Relaxed structures from a DFT study of Ta at the coincidence interface of Ru(0001) with Al-terminated α-Al2O3(0001)

They can include metastable forms and reference structures, such as a clean host or a free molecule. Learned potentials proposed many of the starting structures, and made any amorphous part.

A periodic cell (Al32O48Ru83Ta), relaxed in r2SCAN with the first 28 atoms held:
164
Lattice="8.113 4.684 0 -8.113 4.684 0 0 0 24.559" pbc="T T T"
O 1.325 0.843 20.121
O 0.068 3.117 20.121
O 2.665 3.068 20.121
O -2.732 3.185 20.121
O 5.381 3.185 20.121
O -1.391 5.41 20.121
O 6.722 5.41 20.121
O -3.988 5.459 20.121
O 1.325 5.527 20.121
O 4.125 5.459 20.121
O 0.068 7.801 20.121
O 2.665 7.752 20.121
Al -1.352 2.343 20.735
Al -5.408 4.685 20.735
Al 2.705 4.685 20.735
Al -1.352 7.027 20.735
Ru 0.008 1.559 23.191
Ru 2.704 1.57 23.191
Ru -4.048 3.901 23.191
Ru -1.353 3.912 23.191
Ru 1.346 3.899 23.191
Ru 4.064 3.901 23.191
Ru 6.76 3.912 23.191
Ru -2.71 6.241 23.191
Ru 0.008 6.243 23.191
Ru 5.403 6.241 23.191
Ru 2.704 6.254 23.191
Ru 1.346 8.583 23.191
Ru 0.001 0.002 0.693
Ru -4.056 2.344 0.693
Ru -1.353 2.343 0.661
Ru 1.353 2.346 0.698
Ru 4.058 2.344 0.693
Ru -5.409 4.685 0.663
Ru -2.705 4.686 0.699
Ru 0.003 4.684 0.696
Ru 2.703 4.684 0.659
Ru 5.409 4.686 0.701
Ru -1.353 7.028 0.661
Ru 1.353 7.028 0.699
Ru -2.706 1.563 2.813
Ru -0.002 1.563 2.81
Ru 2.704 1.565 2.811
Ru -4.058 3.904 2.813
Ru -1.355 3.904 2.809
Ru 1.35 3.904 2.824
Ru 4.054 3.902 2.811
Ru 6.76 3.906 2.813
Ru -2.709 6.248 2.813
Ru 0 6.249 2.808
Ru 2.702 6.249 2.81
Ru 1.349 8.588 2.813
Ru -0.002 0.003 4.948
Ru -4.059 2.345 4.948
Ru -5.41 4.686 4.949
Ru -0.001 4.686 4.946
Ru 2.702 4.687 4.948
Ru -1.354 7.03 4.945
Ru -1.353 2.346 4.952
Ru 1.351 2.346 4.954
Ru 4.056 2.345 4.956
Ru -2.707 4.687 4.951
Ru 5.409 4.687 4.955
Ru 1.351 7.028 4.96
Ru -2.705 1.567 7.09
Ru -0.013 1.564 7.079
Ru 2.713 1.566 7.074
Ru -4.056 3.906 7.08
Ru -1.356 3.901 7.074
Ru 1.342 3.912 7.103
Ru 4.059 3.897 7.075
Ru 6.761 3.903 7.08
Ru -2.704 6.247 7.098
Ru 0.002 6.252 7.074
Ru 2.697 6.258 7.08
Ru 1.348 8.589 7.089
Ru 4.051 2.348 9.236
Ru -4.053 2.35 9.221
Ru -1.35 2.363 9.233
Ru 1.354 2.363 9.194
Ru -5.408 4.684 9.2
Ru -2.7 4.68 9.221
Ru 0.001 4.687 9.226
Ru 2.691 4.677 9.196
Ru 5.412 4.689 9.198
Ru 8.111 4.682 9.221
Ru -1.344 7.03 9.222
Ru 1.337 7.019 9.232
Ru -0.006 1.619 11.254
Ru -6.697 3.877 11.254
Ru -1.372 3.902 11.307
Ru 6.69 3.885 11.267
Ru -4.063 3.981 11.266
Ru 4.076 3.966 11.262
Ru -5.454 6.212 11.26
Ru -2.645 6.211 11.257
Ru 2.651 6.233 11.255
Ru 5.464 6.202 11.256
Ru 0.001 6.268 11.307
Ta 1.345 3.907 11.463
Al 0 0.003 13.194
Al -4.047 2.345 13.193
Al 4.059 2.347 13.192
O 1.396 3.871 13.537
O 2.594 1.543 13.615
O 0.047 1.673 13.61
O -1.43 3.889 13.563
O 6.641 3.901 13.616
O -4.032 4.018 13.598
O 4.101 4.015 13.624
O 5.48 6.148 13.615
O -2.631 6.163 13.606
O 2.599 6.228 13.604
O 0.021 6.331 13.561
O 1.439 8.517 13.597
Al -0.025 4.706 14.28
Al -1.367 2.334 14.53
Al -1.358 7.054 14.53
Al -5.406 4.686 14.574
Al 2.734 4.693 14.556
Al 1.388 2.309 14.812
Al -2.741 4.664 14.775
Al 5.413 4.689 14.846
Al 1.347 7.074 14.77
O -0.037 3.213 15.61
O 1.302 5.387 15.607
O -1.261 5.467 15.621
O -5.417 3.219 15.75
O -1.335 0.92 15.771
O -2.612 3.064 15.754
O 2.705 3.238 15.753
O -6.672 5.418 15.761
O -4.136 5.412 15.753
O 3.939 5.412 15.779
O -2.596 7.733 15.771
O -0.099 7.762 15.753
Al 0.012 0.018 16.696
Al -4.044 7.003 16.692
Al 4.032 7.034 16.692
Al 0.002 4.686 16.826
Al -1.414 2.313 17.206
Al 2.763 4.65 17.218
Al -5.409 4.684 17.192
Al -1.346 7.092 17.202
O 0.023 1.488 17.927
O 2.8 1.637 17.949
O -1.263 3.957 17.947
O 1.264 3.954 17.948
O 0.004 6.144 17.947
O -2.779 6.264 17.926
O 2.757 6.306 17.928
O -4.04 3.786 17.951
O 4.109 3.768 17.96
O 6.852 4.015 17.959
O 5.266 6.27 17.96
O 1.241 8.633 17.952
Al 1.355 2.338 19.035
Al -2.708 4.684 19.034
Al 1.354 7.032 19.035
Al 5.41 4.685 19.052
Al 0.002 0.003 19.288
Al -4.059 2.343 19.288
Al 0 4.685 19.336
Al -4.055 7.024 19.288

A periodic cell (Al32O48Ru84), relaxed in r2SCAN with the first 28 atoms held:
164
Lattice="8.113 4.684 0 -8.113 4.684 0 0 0 24.559" pbc="T T T"
O 1.325 0.843 20.121
O 0.068 3.117 20.121
O 2.665 3.068 20.121
O -2.732 3.185 20.121
O 5.381 3.185 20.121
O -1.391 5.41 20.121
O 6.722 5.41 20.121
O -3.988 5.459 20.121
O 1.325 5.527 20.121
O 4.125 5.459 20.121
O 0.068 7.801 20.121
O 2.665 7.752 20.121
Al -1.352 2.343 20.735
Al -5.408 4.685 20.735
Al 2.705 4.685 20.735
Al -1.352 7.027 20.735
Ru 0.008 1.559 23.191
Ru 2.704 1.57 23.191
Ru -4.048 3.901 23.191
Ru -1.353 3.912 23.191
Ru 1.346 3.899 23.191
Ru 4.064 3.901 23.191
Ru 6.76 3.912 23.191
Ru -2.71 6.241 23.191
Ru 0.008 6.243 23.191
Ru 5.403 6.241 23.191
Ru 2.704 6.254 23.191
Ru 1.346 8.583 23.191
Ru 0.001 0.001 0.695
Ru -4.056 2.342 0.695
Ru -1.352 2.342 0.664
Ru 1.354 2.342 0.702
Ru -5.408 4.684 0.665
Ru -2.703 4.684 0.702
Ru 0.001 4.684 0.699
Ru 2.706 4.684 0.664
Ru 5.41 4.684 0.703
Ru -4.055 7.026 0.696
Ru -1.351 7.027 0.664
Ru 1.354 7.027 0.702
Ru 0 1.558 2.82
Ru 2.704 1.561 2.82
Ru -4.056 3.901 2.82
Ru -1.354 3.902 2.818
Ru 1.352 3.901 2.818
Ru 4.057 3.901 2.82
Ru 6.761 3.904 2.821
Ru -2.707 6.244 2.82
Ru 0 6.245 2.818
Ru 2.705 6.246 2.82
Ru 5.406 6.244 2.82
Ru 1.35 8.586 2.82
Ru 0 -0.001 4.96
Ru -1.352 2.341 4.958
Ru 1.353 2.341 4.964
Ru -5.408 4.683 4.963
Ru -2.704 4.683 4.964
Ru 0 4.682 4.954
Ru 2.705 4.683 4.958
Ru 5.409 4.683 4.97
Ru -4.055 7.024 4.96
Ru -1.351 7.025 4.957
Ru 1.353 7.025 4.964
Ru 4.056 7.024 4.96
Ru -2.704 1.562 7.097
Ru 0 1.561 7.103
Ru 2.703 1.562 7.097
Ru -4.054 3.9 7.097
Ru -1.346 3.905 7.098
Ru 1.345 3.905 7.099
Ru 4.053 3.9 7.097
Ru -2.703 6.242 7.103
Ru 0 6.235 7.098
Ru 2.702 6.242 7.103
Ru -1.35 8.583 7.097
Ru 1.349 8.583 7.097
Ru -1.353 2.353 9.239
Ru 1.355 2.353 9.238
Ru -5.408 4.683 9.221
Ru -2.693 4.674 9.237
Ru 2.695 4.674 9.239
Ru 5.41 4.682 9.219
Ru -4.056 7.024 9.242
Ru -1.339 7.019 9.239
Ru 1.341 7.02 9.237
Ru 4.057 7.024 9.242
Ru 0 9.366 9.242
Ru 0.001 4.682 9.265
Ru 2.639 1.523 11.271
Ru 0.005 1.633 11.274
Ru -1.358 3.902 11.312
Ru 1.356 3.896 11.312
Ru 6.691 3.87 11.272
Ru -4.055 3.978 11.27
Ru 4.065 3.978 11.271
Ru -2.642 6.203 11.274
Ru 0.004 6.249 11.312
Ru 2.638 6.21 11.274
Ru 5.472 6.198 11.271
Ru 1.418 8.546 11.27
Al -4.052 2.34 13.198
Al 4.056 2.345 13.199
Al -0.002 9.364 13.199
O 1.41 3.843 13.548
O -1.431 3.882 13.548
O 0.023 6.324 13.548
O 2.594 1.525 13.589
O 0.039 1.667 13.594
O 6.639 3.889 13.604
O -4.031 4.016 13.589
O 4.107 4.016 13.604
O 5.483 6.145 13.604
O -2.631 6.158 13.594
O 2.594 6.224 13.593
O 1.439 8.508 13.589
Al 0.001 4.683 14.23
Al -1.365 2.331 14.526
Al 2.721 4.677 14.526
Al -1.354 7.042 14.526
Al -5.408 4.683 14.57
Al 1.389 2.325 14.77
Al -2.736 4.66 14.77
Al 5.409 4.683 14.841
Al 1.348 7.064 14.77
O -0.045 3.201 15.608
O 1.307 5.385 15.608
O -1.26 5.464 15.608
O -2.615 3.06 15.745
O -5.416 3.217 15.743
O 2.715 3.23 15.744
O -6.674 5.423 15.743
O -4.134 5.41 15.743
O -0.097 7.761 15.745
O -1.338 0.912 15.762
O 3.936 5.41 15.762
O -2.596 7.728 15.762
Al 0.015 0.021 16.687
Al -4.045 7.003 16.687
Al 4.032 7.028 16.687
Al 0 4.684 16.808
Al -1.41 2.315 17.198
Al 2.758 4.647 17.198
Al -5.408 4.684 17.186
Al -1.346 7.09 17.199
O 0.023 1.486 17.924
O 2.8 1.635 17.947
O -4.04 3.784 17.947
O -1.264 3.958 17.942
O 1.262 3.952 17.942
O 0.004 6.143 17.942
O -2.78 6.264 17.923
O 2.759 6.303 17.923
O 1.242 8.633 17.947
O 4.107 3.77 17.955
O 6.853 4.013 17.955
O 5.269 6.269 17.955
Al 1.355 2.339 19.031
Al -2.708 4.684 19.031
Al 5.409 4.685 19.047
Al 1.354 7.031 19.031
Al 0.002 0.003 19.284
Al -4.059 2.343 19.284
Al 0.001 4.685 19.327
Al -4.055 7.025 19.284

A periodic cell (Al32O48Ru83Ta), relaxed in r2SCAN with the first 28 atoms held:
164
Lattice="8.113 4.684 0 -8.113 4.684 0 0 0 24.559" pbc="T T T"
O 1.325 0.843 20.121
O 0.068 3.117 20.121
O 2.665 3.068 20.121
O -2.732 3.185 20.121
O 5.381 3.185 20.121
O -1.391 5.41 20.121
O 6.722 5.41 20.121
O -3.988 5.459 20.121
O 1.325 5.527 20.121
O 4.125 5.459 20.121
O 0.068 7.801 20.121
O 2.665 7.752 20.121
Al -1.352 2.343 20.735
Al -5.408 4.685 20.735
Al 2.705 4.685 20.735
Al -1.352 7.027 20.735
Ru 0.008 1.559 23.191
Ru 2.704 1.57 23.191
Ru -4.048 3.901 23.191
Ru -1.353 3.912 23.191
Ru 1.346 3.899 23.191
Ru 4.064 3.901 23.191
Ru 6.76 3.912 23.191
Ru -2.71 6.241 23.191
Ru 0.008 6.243 23.191
Ru 5.403 6.241 23.191
Ru 2.704 6.254 23.191
Ru 1.346 8.583 23.191
Ru 0.001 0.001 0.7
Ru -4.054 2.343 0.691
Ru -1.351 2.343 0.661
Ru 1.354 2.342 0.698
Ru 4.057 2.343 0.69
Ru -5.408 4.686 0.662
Ru -2.703 4.685 0.7
Ru 0.002 4.686 0.691
Ru 2.705 4.685 0.665
Ru 5.41 4.686 0.698
Ru -1.351 7.027 0.662
Ru 1.353 7.027 0.697
Ru -2.704 1.561 2.819
Ru 0.001 1.561 2.821
Ru 2.704 1.563 2.819
Ru -6.762 3.903 2.821
Ru -4.055 3.903 2.813
Ru -1.352 3.906 2.813
Ru 1.351 3.905 2.813
Ru 4.057 3.902 2.813
Ru 6.761 3.905 2.821
Ru -2.706 6.245 2.813
Ru 0.001 6.247 2.819
Ru 2.705 6.247 2.813
Ru -1.358 2.346 4.944
Ru 1.36 2.346 4.95
Ru 4.057 2.343 4.95
Ru -5.403 4.69 4.944
Ru 5.403 4.69 4.949
Ru -1.351 7.02 4.944
Ru 1.352 7.02 4.95
Ru 0 0.001 4.976
Ru -4.057 2.343 4.95
Ru -2.704 4.685 4.958
Ru 0 4.684 4.95
Ru 2.705 4.685 4.952
Ru -2.703 1.563 7.095
Ru 0 1.578 7.08
Ru 2.704 1.562 7.095
Ru -6.747 3.897 7.08
Ru -4.057 3.899 7.094
Ru -1.347 3.906 7.093
Ru 1.348 3.907 7.094
Ru 4.058 3.899 7.094
Ru 6.748 3.897 7.08
Ru 0.001 6.247 7.095
Ru 2.708 6.25 7.094
Ru -2.708 6.25 7.094
Ru -4.053 2.342 9.245
Ru 4.055 2.342 9.245
Ru -1.372 2.361 9.235
Ru 1.375 2.361 9.233
Ru -5.381 4.696 9.234
Ru -2.703 4.686 9.231
Ru 0.001 4.688 9.245
Ru 2.706 4.686 9.233
Ru 5.384 4.696 9.233
Ru -1.355 7 9.234
Ru 1.358 7.001 9.234
Ta 0 0.001 9.304
Ru 2.638 1.529 11.289
Ru 0.005 1.682 11.322
Ru -6.657 3.843 11.322
Ru 6.657 3.848 11.322
Ru -1.408 3.886 11.284
Ru 1.407 3.881 11.284
Ru -4.042 3.963 11.283
Ru 4.053 3.964 11.284
Ru -2.658 6.207 11.284
Ru 2.657 6.213 11.284
Ru 5.475 6.206 11.29
Ru 0.006 6.324 11.29
Al 0.001 0.001 13.246
Al -4.055 2.343 13.282
Al 4.058 2.343 13.282
Al 0.001 4.685 13.281
O 2.578 1.526 13.588
O 0.035 1.681 13.604
O 1.446 3.812 13.594
O -1.477 3.868 13.593
O 6.642 3.875 13.604
O -4.024 4.031 13.593
O 4.092 4.031 13.594
O -2.609 6.156 13.593
O 2.579 6.213 13.594
O 5.505 6.155 13.588
O 0.033 6.375 13.588
O 1.439 8.5 13.604
Al -1.35 2.341 14.58
Al -5.409 4.685 14.58
Al 2.705 4.685 14.578
Al -1.35 7.028 14.58
Al 1.352 2.341 14.845
Al -2.703 4.685 14.84
Al 5.412 4.685 14.845
Al 1.352 7.029 14.845
O -2.627 3.066 15.745
O -0.088 3.086 15.748
O -5.396 3.22 15.748
O 2.717 3.219 15.746
O -4.144 5.429 15.745
O 1.43 5.408 15.746
O 3.969 5.428 15.746
O -1.339 5.56 15.745
O -2.626 7.75 15.749
O -1.343 0.881 15.754
O -6.678 5.409 15.754
O -0.089 7.765 15.754
Al 0.001 0.001 16.699
Al -4.056 2.344 16.701
Al 4.058 2.342 16.701
Al 0 4.685 16.701
Al -1.351 2.341 17.193
Al -5.409 4.686 17.193
Al 2.705 4.685 17.192
Al -1.35 7.028 17.193
O 0.023 1.452 17.953
O 2.791 1.637 17.953
O -4.035 3.795 17.951
O 4.079 3.795 17.951
O 1.247 3.94 17.951
O -1.267 3.977 17.951
O 6.846 3.979 17.953
O 0.022 6.135 17.953
O -2.809 6.282 17.951
O 2.789 6.32 17.951
O 5.302 6.283 17.953
O 1.246 8.624 17.953
Al 1.353 2.343 19.023
Al -2.704 4.685 19.022
Al 5.409 4.685 19.023
Al 1.353 7.027 19.023
Al 0.001 0.001 19.278
Al -4.056 2.343 19.279
Al 4.057 2.343 19.279
Al 0.001 4.685 19.279

A periodic cell (Al32O48Ru83Ta), relaxed in r2SCAN with the first 28 atoms held:
164
Lattice="8.113 4.684 0 -8.113 4.684 0 0 0 24.559" pbc="T T T"
O 1.325 0.843 20.121
O 0.068 3.117 20.121
O 2.665 3.068 20.121
O -2.732 3.185 20.121
O 5.381 3.185 20.121
O -1.391 5.41 20.121
O 6.722 5.41 20.121
O -3.988 5.459 20.121
O 1.325 5.527 20.121
O 4.125 5.459 20.121
O 0.068 7.801 20.121
O 2.665 7.752 20.121
Al -1.352 2.343 20.735
Al -5.408 4.685 20.735
Al 2.705 4.685 20.735
Al -1.352 7.027 20.735
Ru 0.008 1.559 23.191
Ru 2.704 1.57 23.191
Ru -4.048 3.901 23.191
Ru -1.353 3.912 23.191
Ru 1.346 3.899 23.191
Ru 4.064 3.901 23.191
Ru 6.76 3.912 23.191
Ru -2.71 6.241 23.191
Ru 0.008 6.243 23.191
Ru 5.403 6.241 23.191
Ru 2.704 6.254 23.191
Ru 1.346 8.583 23.191
Ru 0.002 0.001 0.691
Ru -4.055 2.343 0.693
Ru -1.351 2.343 0.661
Ru 1.353 2.343 0.704
Ru 4.057 2.343 0.691
Ru -5.408 4.685 0.661
Ru -2.702 4.684 0.697
Ru 0.001 4.684 0.691
Ru 2.705 4.684 0.661
Ru 5.409 4.684 0.696
Ru -1.352 7.027 0.664
Ru 1.353 7.028 0.697
Ru 0 1.56 2.819
Ru 2.704 1.562 2.819
Ru -6.763 3.904 2.818
Ru -4.056 3.901 2.812
Ru -1.351 3.904 2.818
Ru 1.35 3.903 2.819
Ru 4.056 3.901 2.817
Ru 6.76 3.904 2.812
Ru -2.705 6.244 2.812
Ru 0 6.245 2.812
Ru 2.704 6.247 2.812
Ru 5.406 6.244 2.812
Ru -1.359 2.347 4.942
Ru 4.062 2.347 4.942
Ru -5.411 4.676 4.942
Ru -0.008 4.686 4.942
Ru 2.712 4.686 4.942
Ru 0.001 9.359 4.942
Ru 1.352 2.341 4.977
Ru -2.705 4.684 4.957
Ru 5.409 4.684 4.956
Ru -1.353 7.026 4.952
Ru 1.352 7.025 4.957
Ru 4.056 7.025 4.95
Ru -0.018 1.547 7.074
Ru -6.764 3.907 7.094
Ru -4.054 3.903 7.091
Ru -1.347 3.904 7.094
Ru 1.349 3.924 7.075
Ru 4.054 3.898 7.095
Ru 6.759 3.905 7.093
Ru -5.389 6.236 7.075
Ru -2.708 6.243 7.093
Ru 0.002 6.243 7.093
Ru 2.701 6.247 7.091
Ru 5.407 6.241 7.092
Ru -1.38 2.353 9.231
Ru -5.405 4.655 9.232
Ru -2.702 4.682 9.227
Ru 2.727 4.701 9.232
Ru 5.407 4.683 9.227
Ru -1.353 7.026 9.238
Ru 1.352 7.028 9.227
Ru 4.056 7.025 9.248
Ta 1.351 2.34 9.257
Ru -0.023 4.7 9.251
Ru -4.031 7.036 9.251
Ru -0.004 9.338 9.251
Ru -0.028 1.598 11.31
Ru -6.706 3.878 11.285
Ru -1.401 3.868 11.286
Ru 1.398 3.908 11.311
Ru 6.695 3.873 11.287
Ru -4.044 3.964 11.282
Ru 4.052 3.963 11.285
Ru -5.427 6.203 11.311
Ru -2.647 6.203 11.286
Ru 2.645 6.225 11.283
Ru 5.455 6.204 11.282
Ru 0.008 6.316 11.285
Al -0.001 0.001 13.295
Al -4.056 2.343 13.281
Al 0.002 4.685 13.296
Al -4.056 7.025 13.295
O 2.575 1.533 13.611
O 0.041 1.688 13.611
O 1.442 3.806 13.611
O -1.478 3.867 13.591
O 6.633 3.868 13.593
O -4.024 4.031 13.596
O 4.089 4.032 13.591
O -2.609 6.152 13.593
O 2.579 6.21 13.596
O 5.503 6.154 13.596
O 0.034 6.375 13.593
O 1.448 8.496 13.591
Al -1.351 2.342 14.581
Al -5.408 4.685 14.581
Al 2.704 4.684 14.581
Al -1.352 7.026 14.578
Al -2.705 4.683 14.843
Al 5.409 4.686 14.843
Al 1.354 7.026 14.843
Al 1.353 2.342 14.851
O -1.341 0.876 15.75
O -2.627 3.065 15.748
O -5.397 3.219 15.748
O -4.144 5.427 15.75
O 1.429 5.408 15.75
O 3.968 5.427 15.748
O -1.339 5.56 15.746
O -2.627 7.749 15.746
O -0.088 7.77 15.746
O -0.091 3.085 15.756
O 2.718 3.222 15.756
O -6.681 5.405 15.756
Al 0 0 16.703
Al -4.056 2.342 16.701
Al 4.058 2.342 16.703
Al 0 4.685 16.703
Al -1.351 2.344 17.193
Al -5.409 4.685 17.193
Al 2.706 4.683 17.193
Al -1.352 7.027 17.192
O 0.022 1.451 17.954
O 2.79 1.635 17.954
O -4.035 3.794 17.952
O 4.08 3.794 17.954
O 1.246 3.941 17.954
O -1.268 3.979 17.954
O 6.846 3.977 17.952
O 0.022 6.136 17.952
O -2.809 6.282 17.952
O 2.79 6.319 17.952
O 5.303 6.283 17.952
O 1.246 8.623 17.954
Al 1.353 2.343 19.023
Al -2.704 4.685 19.023
Al 5.409 4.685 19.023
Al 1.353 7.027 19.023
Al 0.001 0.001 19.28
Al -4.056 2.343 19.279
Al 4.057 2.343 19.28
Al 0.001 4.685 19.28

A periodic cell (Al32O48Ru83Ta), relaxed in r2SCAN with the first 28 atoms held:
164
Lattice="8.113 4.684 0 -8.113 4.684 0 0 0 24.559" pbc="T T T"
O 1.325 0.843 20.121
O 0.068 3.117 20.121
O 2.665 3.068 20.121
O -2.732 3.185 20.121
O 5.381 3.185 20.121
O -1.391 5.41 20.121
O 6.722 5.41 20.121
O -3.988 5.459 20.121
O 1.325 5.527 20.121
O 4.125 5.459 20.121
O 0.068 7.801 20.121
O 2.665 7.752 20.121
Al -1.352 2.343 20.735
Al -5.408 4.685 20.735
Al 2.705 4.685 20.735
Al -1.352 7.027 20.735
Ru 0.008 1.559 23.191
Ru 2.704 1.57 23.191
Ru -4.048 3.901 23.191
Ru -1.353 3.912 23.191
Ru 1.346 3.899 23.191
Ru 4.064 3.901 23.191
Ru 6.76 3.912 23.191
Ru -2.71 6.241 23.191
Ru 0.008 6.243 23.191
Ru 5.403 6.241 23.191
Ru 2.704 6.254 23.191
Ru 1.346 8.583 23.191
Ru 0.001 0.001 0.691
Ru -4.055 2.344 0.691
Ru -1.351 2.343 0.666
Ru 1.353 2.344 0.697
Ru 4.058 2.343 0.693
Ru -5.407 4.684 0.661
Ru -2.704 4.684 0.697
Ru 0.002 4.684 0.691
Ru 2.704 4.684 0.661
Ru 5.41 4.684 0.697
Ru -1.351 7.028 0.661
Ru 1.353 7.027 0.699
Ru 0 1.56 2.819
Ru 2.705 1.562 2.812
Ru -4.055 3.902 2.818
Ru -1.353 3.904 2.819
Ru 1.35 3.902 2.817
Ru 4.056 3.901 2.812
Ru 6.761 3.905 2.818
Ru -2.707 6.246 2.812
Ru 0 6.245 2.812
Ru 2.703 6.246 2.812
Ru 5.407 6.245 2.819
Ru 1.351 8.586 2.812
Ru -4.064 2.346 4.942
Ru 1.358 2.347 4.947
Ru 4.056 2.342 4.95
Ru -2.712 4.686 4.947
Ru 0.007 4.686 4.942
Ru 5.41 4.675 4.947
Ru -0.002 9.36 4.941
Ru -1.353 2.342 4.971
Ru -5.41 4.684 4.95
Ru 2.705 4.684 4.95
Ru -1.352 7.025 4.95
Ru 1.352 7.026 4.957
Ru 0.017 1.547 7.075
Ru -6.761 3.906 7.092
Ru -4.054 3.898 7.093
Ru -1.35 3.925 7.074
Ru 1.346 3.904 7.094
Ru 4.052 3.904 7.091
Ru 6.764 3.908 7.093
Ru -5.409 6.242 7.091
Ru -2.703 6.247 7.091
Ru -0.004 6.243 7.092
Ru 2.706 6.243 7.092
Ru 5.388 6.236 7.074
Ru 4.056 2.342 9.247
Ru 1.379 2.353 9.23
Ru -5.406 4.683 9.228
Ru -2.727 4.702 9.23
Ru 2.702 4.683 9.229
Ru 5.405 4.654 9.23
Ru -1.352 7.029 9.228
Ru 1.352 7.025 9.236
Ta -1.353 2.341 9.258
Ru 0.022 4.701 9.25
Ru 4.029 7.037 9.25
Ru 0.003 9.34 9.251
Ru 0.037 1.596 11.309
Ru -6.7 3.869 11.284
Ru -1.401 3.918 11.31
Ru 1.398 3.862 11.285
Ru 6.703 3.886 11.286
Ru -4.042 3.963 11.285
Ru 4.052 3.964 11.282
Ru -5.459 6.211 11.283
Ru -2.648 6.219 11.281
Ru 2.642 6.21 11.286
Ru 5.42 6.196 11.309
Ru 0 6.316 11.285
Al 0.002 0.001 13.296
Al 4.057 2.342 13.28
Al -0.001 4.685 13.296
Al 4.057 7.025 13.296
O 2.578 1.528 13.597
O 0.029 1.689 13.609
O 1.447 3.811 13.59
O -1.476 3.864 13.609
O 6.634 3.868 13.59
O -4.023 4.032 13.59
O 4.092 4.03 13.597
O -2.611 6.152 13.597
O 2.577 6.209 13.593
O 5.505 6.158 13.609
O 0.033 6.375 13.593
O 1.448 8.495 13.593
Al -1.352 2.342 14.589
Al -5.407 4.686 14.578
Al 2.705 4.683 14.578
Al -1.353 7.027 14.578
Al 1.352 2.341 14.845
Al -2.702 4.684 14.845
Al 5.409 4.686 14.845
Al 1.353 7.026 14.842
O -5.395 3.218 15.745
O 2.716 3.219 15.749
O -6.682 5.405 15.75
O -4.145 5.426 15.749
O 1.428 5.406 15.745
O -2.626 7.75 15.749
O -0.088 7.771 15.745
O -1.341 0.875 15.756
O -2.627 3.067 15.756
O -0.086 3.085 15.756
O 3.966 5.427 15.75
O -1.339 5.563 15.75
Al 0.001 0 16.703
Al -4.056 2.342 16.703
Al 4.057 2.342 16.701
Al 0.001 4.685 16.703
Al -1.352 2.343 17.197
Al -5.408 4.685 17.192
Al 2.705 4.684 17.192
Al -1.352 7.026 17.192
O 0.023 1.451 17.955
O 2.789 1.636 17.952
O -4.036 3.794 17.954
O 4.079 3.794 17.952
O 1.247 3.941 17.953
O -1.267 3.978 17.955
O 6.847 3.976 17.953
O 0.022 6.136 17.952
O -2.81 6.282 17.952
O 2.789 6.32 17.952
O 5.302 6.282 17.955
O 1.247 8.624 17.952
Al 1.353 2.343 19.023
Al -2.704 4.685 19.023
Al 5.409 4.684 19.023
Al 1.353 7.027 19.023
Al 0.001 0.001 19.28
Al -4.056 2.343 19.28
Al 4.057 2.343 19.279
Al 0.001 4.685 19.28
